Relaxed crystal structures

MnO (P63/mmc), relaxed in r2SCAN:
{"group": "P6_3/mmc", "cell": {"a": 3.571, "c": 4.481}, "sites": [["Mn", "2c", "1/3", "2/3", 0.25], ["O", "2d", "1/3", "2/3", 0.75]]}

HoMn2O4 (P2/m), relaxed in r2SCAN+U:
{"group": "P2/m", "cell": {"a": 6.153, "b": 3.538, "c": 8.422, "beta": 104.87}, "sites": [["Ho", "1a", 0, 0, 0], ["Ho", "1e", 0.5, 0.5, 0], ["Mn", "2m", 0.7869, 0, 0.3633], ["Mn", "2n", 0.2927, 0.5, 0.36], ["O", "2m", 0.7125, 0, 0.1303], ["O", "2n", 0.2084, 0.5, 0.1149], ["O", "2m", 0.1296, 0, 0.3981], ["O", "2n", 0.6392, 0.5, 0.3712]]}
